Relaxed structures: Cmcm Ta3N5(001) on I4/m CsAgO(101)

3 cells of Ta3N5(001) on 1 of CsAgO(101), with [310] along [1-1-1]; the film is strained by +1.9% and −1.2% in the plane and −0.3% along its normal. The learned potential PET-MAD placed the film on the substrate, for up to three pairs of terminations. DFT then relaxed up to 6 Å on each side of the interface, with the rest of the substrate held and the rest of the film rigid, and the same atoms of each slab alone.

The interface (16 Ag, 16 Cs, 75 N, 16 O and 45 Ta atoms), relaxed in r2SCAN+rVV10:
168
Lattice="7.7886 0 0 1.2137 7.6934 0 0 0 60.48" pbc="T T F"
Cs 6.077 3.4 6.832
O 6.687 5.649 8.068
Cs 2.63 2.259 8.548
Ag 6.675 7.599 8.62
Ag 8.553 5.32 8.788
O 5.441 1.873 9.261
O 2.617 4.971 9.581
Ag 7.285 1.523 10.117
Ag 2.596 6.918 10.239
Cs 5.315 4.619 10.543
O 1.355 1.166 10.927
Cs 4.095 0.885 12.068
Cs 1.469 3.879 12.15
O 4.195 3.571 13.243
Cs 0.264 0.233 13.707
Ag 6.075 3.278 13.996
Ag 4.185 5.477 13.99
O 4.181 7.381 14.74
O 7.956 2.992 14.751
Ag 7.952 4.896 15.501
Ag 6.062 7.094 15.496
Cs 2.871 2.446 15.785
O 7.942 6.801 16.249
Cs 6.846 1.827 17.377
Cs 2.863 6.471 17.37
O 1.768 1.497 18.498
Cs 6.839 5.852 18.962
Ag 1.757 3.402 19.245
Ag 3.648 1.204 19.251
O 5.528 0.917 20.006
O 1.754 5.306 19.995
Ag 5.525 2.821 20.756
Ag 3.634 5.02 20.751
Cs 0.444 0.371 21.04
O 5.514 4.727 21.504
Cs 8.241 4.421 22.621
Cs 5.65 7.453 22.587
O 8.362 7.185 23.716
Cs 4.445 3.721 24.35
Ag 2.474 6.915 24.406
Ag 7.159 1.401 24.47
O 4.354 6.612 25.145
O 7.167 3.312 25.191
Cs 7.034 6.12 26.129
Ag 3.011 0.673 26.202
Ag 0.989 2.8 26.339
O 2.817 2.408 27.329
Cs 3.001 5.39 27.588
N 7.791 5.737 29.195
Ta 2.885 2.258 29.297
N 1.694 0.525 29.362
N 4.771 3.235 29.381
Ta 6.005 4.818 29.585
Ta 8.876 7.396 29.611
N 6.464 1.04 29.921
N 1.784 3.614 29.856
N 4.835 6.203 29.905
N 3.603 1.441 31.135
Ta 5.487 2.209 31.099
Ta 3.81 7.366 31.094
N 6.67 4.037 31.228
Ta 0.857 4.706 31.162
N 1.806 6.55 31.233
N 6.513 1.134 32.579
N 1.724 3.658 32.572
N 4.688 6.217 32.575
N 1.778 0.57 32.986
N 4.764 3.135 32.988
N 7.769 5.707 33.03
Ta 2.935 2.243 33.19
Ta 5.918 4.848 33.197
Ta 8.904 7.413 33.193
Ta 5.916 1.79 34.393
Ta 1.128 4.354 34.393
Ta 4.128 6.919 34.393
N 4.058 0.927 34.534
N 7.059 3.491 34.534
N 2.271 6.056 34.534
N 7.127 0.409 35.001
N 2.339 2.973 35.001
N 5.34 5.538 35.001
N 2.231 0.03 36.338
Ta 3.319 1.775 36.339
N 5.231 2.594 36.338
Ta 6.32 4.34 36.339
N 8.232 5.159 36.338
Ta 1.532 6.904 36.339
N 7.125 0.409 37.676
N 2.337 2.973 37.676
N 5.338 5.538 37.676
N 4.059 0.928 38.139
N 7.06 3.493 38.139
N 2.272 6.057 38.139
Ta 5.919 1.79 38.276
Ta 1.131 4.355 38.276
Ta 4.132 6.919 38.276
Ta 2.897 2.286 39.523
Ta 5.898 4.85 39.523
Ta 8.899 7.415 39.523
N 1.76 0.585 39.653
N 4.761 3.149 39.653
N 7.762 5.714 39.653
N 6.487 1.116 40.123
N 1.699 3.68 40.123
N 4.7 6.245 40.123
N 3.585 1.489 41.459
Ta 5.501 2.308 41.456
N 6.586 4.053 41.459
Ta 8.502 4.872 41.456
N 1.798 6.618 41.459
Ta 3.714 7.437 41.456
N 6.478 1.106 42.794
N 1.69 3.67 42.794
N 4.691 6.235 42.794
N 1.763 0.583 43.269
N 4.764 3.148 43.269
N 7.764 5.712 43.269
Ta 2.898 2.289 43.401
Ta 5.899 4.854 43.401
Ta 8.9 7.418 43.401
Ta 5.916 1.79 44.638
Ta 1.128 4.354 44.638
Ta 4.128 6.919 44.638
N 4.058 0.927 44.779
N 7.059 3.491 44.779
N 2.271 6.056 44.779
N 7.127 0.409 45.246
N 2.339 2.973 45.246
N 5.34 5.538 45.246
N 2.231 0.03 46.583
Ta 3.319 1.775 46.584
N 5.231 2.594 46.583
Ta 6.32 4.34 46.584
N 8.232 5.159 46.583
Ta 1.532 6.904 46.584
N 7.125 0.409 47.921
N 2.337 2.973 47.921
N 5.338 5.538 47.921
N 4.059 0.928 48.384
N 7.06 3.493 48.384
N 2.272 6.057 48.384
Ta 5.919 1.79 48.52
Ta 1.131 4.355 48.52
Ta 4.132 6.919 48.52
Ta 2.905 2.282 49.744
Ta 5.906 4.847 49.744
Ta 8.906 7.411 49.744
N 1.777 0.566 49.928
N 4.778 3.131 49.928
N 7.779 5.695 49.928
N 6.503 1.113 50.341
N 1.715 3.678 50.341
N 4.716 6.242 50.341
N 3.621 1.444 51.726
N 6.622 4.009 51.726
N 1.834 6.573 51.726
Ta 5.568 2.203 51.832
Ta 0.78 4.768 51.832
Ta 3.781 7.332 51.832
N 6.596 0.999 52.938
N 1.809 3.564 52.938
N 4.809 6.128 52.938
Ta 2.948 2.229 53.399
Ta 5.949 4.793 53.399
Ta 1.161 7.358 53.399
N 1.777 0.557 53.637
N 4.778 3.122 53.637
N 7.779 5.686 53.637

The strained slab of Cmcm Ta3N5(001) alone (75 N and 45 Ta atoms), relaxed in r2SCAN+rVV10:
120
Lattice="7.7886 0 0 1.2137 7.6934 0 0 0 38.4" pbc="T T F"
N 1.791 0.55 7.061
N 4.792 3.115 7.061
N 7.793 5.679 7.061
Ta 2.961 2.22 7.256
Ta 5.962 4.785 7.256
Ta 1.174 7.35 7.256
N 6.599 1.004 7.683
N 1.811 3.568 7.683
N 4.812 6.133 7.683
Ta 5.594 2.176 8.848
Ta 0.806 4.741 8.848
Ta 3.807 7.305 8.848
N 3.625 1.442 8.929
N 6.626 4.007 8.929
N 1.838 6.571 8.929
N 6.508 1.095 10.32
N 1.721 3.659 10.32
N 4.721 6.223 10.32
N 1.782 0.562 10.735
N 4.782 3.127 10.734
N 7.783 5.691 10.735
Ta 2.929 2.261 10.935
Ta 5.929 4.826 10.935
Ta 8.93 7.39 10.935
Ta 5.926 1.781 12.134
Ta 1.138 4.345 12.134
Ta 4.139 6.91 12.134
N 4.068 0.918 12.275
N 7.069 3.482 12.275
N 2.281 6.047 12.275
N 7.137 0.4 12.741
N 2.349 2.964 12.741
N 5.35 5.529 12.741
N 2.241 0.021 14.078
Ta 3.329 1.766 14.079
N 5.242 2.585 14.078
Ta 6.33 4.331 14.079
N 8.243 5.15 14.078
Ta 1.542 6.895 14.079
N 7.135 0.4 15.416
N 2.347 2.964 15.416
N 5.348 5.529 15.416
N 4.069 0.919 15.879
N 7.07 3.484 15.879
N 2.282 6.048 15.879
Ta 5.93 1.781 16.016
Ta 1.142 4.346 16.016
Ta 4.143 6.91 16.016
Ta 2.907 2.277 17.263
Ta 5.908 4.841 17.263
Ta 8.909 7.406 17.263
N 1.77 0.576 17.393
N 4.771 3.14 17.393
N 7.772 5.705 17.393
N 6.497 1.107 17.864
N 1.709 3.671 17.864
N 4.71 6.236 17.864
N 3.596 1.48 19.2
Ta 5.511 2.299 19.196
N 6.596 4.044 19.2
Ta 8.512 4.863 19.196
N 1.809 6.609 19.2
Ta 3.724 7.428 19.196
N 6.488 1.097 20.535
N 1.7 3.661 20.535
N 4.701 6.226 20.535
N 1.773 0.574 21.009
N 4.774 3.139 21.009
N 7.775 5.703 21.009
Ta 2.909 2.28 21.141
Ta 5.909 4.845 21.141
Ta 8.91 7.409 21.141
Ta 5.926 1.781 22.379
Ta 1.138 4.345 22.379
Ta 4.139 6.91 22.379
N 4.068 0.918 22.52
N 7.069 3.482 22.52
N 2.281 6.047 22.52
N 7.137 0.4 22.986
N 2.349 2.964 22.986
N 5.35 5.529 22.986
N 2.241 0.021 24.323
Ta 3.329 1.766 24.324
N 5.242 2.585 24.323
Ta 6.33 4.331 24.324
N 8.243 5.15 24.323
Ta 1.542 6.895 24.324
N 7.135 0.4 25.661
N 2.347 2.964 25.661
N 5.348 5.529 25.661
N 4.069 0.919 26.124
N 7.07 3.484 26.124
N 2.282 6.048 26.124
Ta 5.93 1.781 26.261
Ta 1.142 4.346 26.261
Ta 4.143 6.91 26.261
Ta 2.915 2.273 27.485
Ta 5.916 4.838 27.485
Ta 8.917 7.402 27.485
N 1.788 0.557 27.669
N 4.788 3.122 27.669
N 7.789 5.686 27.669
N 6.513 1.104 28.081
N 1.725 3.669 28.081
N 4.726 6.233 28.081
N 3.632 1.435 29.466
N 6.632 4 29.466
N 1.845 6.564 29.466
Ta 5.579 2.194 29.572
Ta 0.791 4.759 29.572
Ta 3.792 7.323 29.572
N 6.607 0.99 30.678
N 1.819 3.555 30.678
N 4.82 6.119 30.678
Ta 2.958 2.22 31.139
Ta 5.959 4.784 31.139
Ta 1.171 7.349 31.139
N 1.788 0.549 31.378
N 4.788 3.113 31.378
N 7.789 5.677 31.378

The interface (16 Ag, 16 Cs, 75 N, 16 O and 45 Ta atoms), relaxed in r2SCAN+rVV10:
168
Lattice="7.7886 0 0 1.2137 7.6934 0 0 0 60.48" pbc="T T F"
Cs 4.313 5.48 6.834
O 6.623 5.734 8.072
Cs 2.631 2.254 8.548
Ag 8.546 5.417 8.63
Ag 6.587 7.633 8.783
O 2.7 5.091 9.271
O 5.312 1.82 9.578
Ag 2.633 6.966 10.125
Ag 7.232 1.496 10.242
Cs 5.394 4.532 10.547
O 1.357 1.165 10.93
Cs 4.071 0.832 12.15
Cs 1.526 3.895 12.073
O 4.195 3.571 13.247
Cs 0.264 0.233 13.711
Ag 6.075 3.278 13.999
Ag 4.185 5.477 13.994
O 4.181 7.381 14.744
O 7.956 2.992 14.755
Ag 7.952 4.896 15.505
Ag 6.062 7.094 15.5
Cs 2.871 2.446 15.788
O 7.942 6.801 16.252
Cs 6.846 1.827 17.38
Cs 2.863 6.471 17.374
O 1.768 1.497 18.502
Cs 6.839 5.852 18.966
Ag 1.757 3.402 19.249
Ag 3.648 1.204 19.255
O 5.528 0.917 20.01
O 1.754 5.306 19.999
Ag 5.525 2.821 20.76
Ag 3.634 5.02 20.755
Cs 0.444 0.371 21.043
O 5.514 4.727 21.508
Cs 8.232 4.412 22.586
Cs 5.643 7.452 22.625
O 8.392 7.127 23.71
Ag 7.203 1.353 24.402
Cs 4.352 3.799 24.352
Ag 2.49 6.84 24.468
O 7.191 3.255 25.142
O 4.378 6.548 25.193
Cs 7.134 5.979 26.123
Ag 1.114 2.852 26.202
Ag 2.903 0.523 26.343
O 2.793 2.39 27.333
Cs 5.769 2.11 27.588
N 6.86 6.776 29.18
Ta 2.654 2.478 29.3
N 0.755 1.574 29.365
N 3.911 4.191 29.385
Ta 5.668 5.165 29.584
Ta 8.659 7.596 29.611
N 3.822 1.178 29.857
N 6.853 3.792 29.908
N 2.006 6.206 29.924
Ta 7.841 2.597 31.096
N 1.956 3.317 31.138
Ta 3.009 5.058 31.099
Ta 4.751 0.099 31.17
N 6.72 0.745 31.233
N 5.001 5.944 31.228
N 3.848 1.119 32.577
N 6.841 3.647 32.578
N 2.104 6.24 32.582
N 0.809 1.651 32.989
N 3.809 4.202 32.99
N 6.817 6.771 33.033
Ta 2.64 2.537 33.193
Ta 5.681 5.075 33.199
Ta 8.679 7.625 33.195
Ta 4.445 0.42 34.396
Ta 7.446 2.985 34.396
Ta 2.658 5.549 34.396
N 6.304 1.285 34.537
N 1.516 3.849 34.537
N 4.517 6.414 34.537
N 3.27 1.832 35.004
N 6.271 4.397 35.004
N 1.483 6.961 35.004
Ta 7.027 0.423 36.342
N 0.345 2.184 36.341
Ta 2.239 2.987 36.342
N 3.346 4.748 36.341
Ta 5.24 5.551 36.342
N 6.347 7.313 36.341
N 3.27 1.83 37.679
N 6.27 4.394 37.679
N 1.482 6.959 37.679
N 6.306 1.286 38.142
N 1.518 3.85 38.142
N 4.519 6.415 38.142
Ta 4.446 0.424 38.279
Ta 7.447 2.989 38.279
Ta 2.659 5.553 38.279
Ta 2.678 2.49 39.526
Ta 5.678 5.055 39.526
Ta 8.679 7.62 39.526
N 0.821 1.633 39.656
N 3.821 4.197 39.656
N 6.822 6.761 39.656
N 3.869 1.09 40.127
N 6.869 3.654 40.127
N 2.081 6.219 40.127
N 6.785 0.73 41.462
Ta 7.893 2.495 41.459
N 1.998 3.295 41.462
Ta 3.105 5.059 41.459
N 4.998 5.859 41.462
Ta 6.106 7.624 41.459
N 3.857 1.083 42.797
N 6.858 3.647 42.797
N 2.07 6.211 42.797
N 0.819 1.635 43.272
N 3.82 4.2 43.272
N 6.821 6.764 43.272
Ta 2.682 2.491 43.404
Ta 5.682 5.056 43.404
Ta 8.683 7.62 43.404
Ta 4.445 0.42 44.641
Ta 7.446 2.985 44.641
Ta 2.658 5.549 44.641
N 6.304 1.285 44.782
N 1.516 3.849 44.782
N 4.517 6.414 44.782
N 3.27 1.832 45.249
N 6.271 4.397 45.249
N 1.483 6.961 45.249
Ta 7.027 0.423 46.587
N 0.345 2.184 46.586
Ta 2.239 2.987 46.587
N 3.346 4.748 46.586
Ta 5.24 5.551 46.587
N 6.347 7.313 46.586
N 3.27 1.83 47.924
N 6.27 4.394 47.924
N 1.482 6.959 47.924
N 6.306 1.286 48.387
N 1.518 3.85 48.387
N 4.519 6.415 48.387
Ta 4.446 0.424 48.524
Ta 7.447 2.989 48.524
Ta 2.659 5.553 48.524
Ta 2.676 2.499 49.747
Ta 5.676 5.063 49.747
Ta 8.677 7.628 49.747
N 0.805 1.652 49.931
N 3.805 4.217 49.931
N 6.806 6.781 49.931
N 3.868 1.106 50.344
N 6.869 3.671 50.344
N 2.081 6.235 50.344
N 6.747 0.773 51.729
N 1.96 3.337 51.729
N 4.96 5.902 51.729
Ta 4.8 0.013 51.834
Ta 7.8 2.578 51.834
Ta 3.013 5.142 51.834
N 3.771 1.216 52.941
N 6.771 3.781 52.941
N 1.984 6.345 52.941
Ta 2.629 2.55 53.402
Ta 5.63 5.114 53.402
Ta 8.631 7.679 53.402
N 0.796 1.654 53.641
N 3.797 4.218 53.641
N 6.798 6.783 53.641
